Relaxed surfaces of RbInO2 (Pna21)

Miller indices refer to the conventional cell with roughly a = 6.1 Å, b = 8.7 Å, c = 6.0 Å. A slab's termination, or an adsorbate's site, needn't be the most stable one. Unless it was free, the lattice is the bulk crystal's, which may come from another functional.

A (010) slab (8 In, 16 O and 8 Rb atoms), relaxed in r2SCAN:
32
Lattice="5.8787 0 0 0 5.9109 0 0 0 32.5146" pbc="T T F"
O 2.091 0.027 7.949
Rb 2.807 3.055 8.023
In 0.348 0.441 8.697
O 5.329 2.228 8.964
O 5.604 5.232 10.274
In 0.027 3.235 10.67
Rb 2.995 5.856 10.652
O 2.051 2.958 11
O 4.979 2.92 12.471
In 2.948 2.732 12.842
Rb 5.803 0.107 12.951
O 2.641 0.752 13.358
O 2.543 3.709 14.6
In 2.946 5.672 15.117
Rb 5.731 3.03 15.165
O 4.953 5.787 15.611
O 2.013 0.123 16.904
Rb 2.791 2.881 17.35
In 0.006 0.238 17.397
O 5.482 2.202 17.914
O 5.58 5.159 19.157
Rb 2.864 5.804 19.563
In 0.008 3.179 19.672
O 2.039 2.991 20.044
O 4.99 2.952 21.514
In 2.967 2.676 21.844
Rb 0.056 0.055 21.862
O 2.665 0.679 22.241
O 2.389 3.683 23.55
In 3.288 5.47 23.818
Rb 5.746 2.856 24.491
O 5.031 5.884 24.565
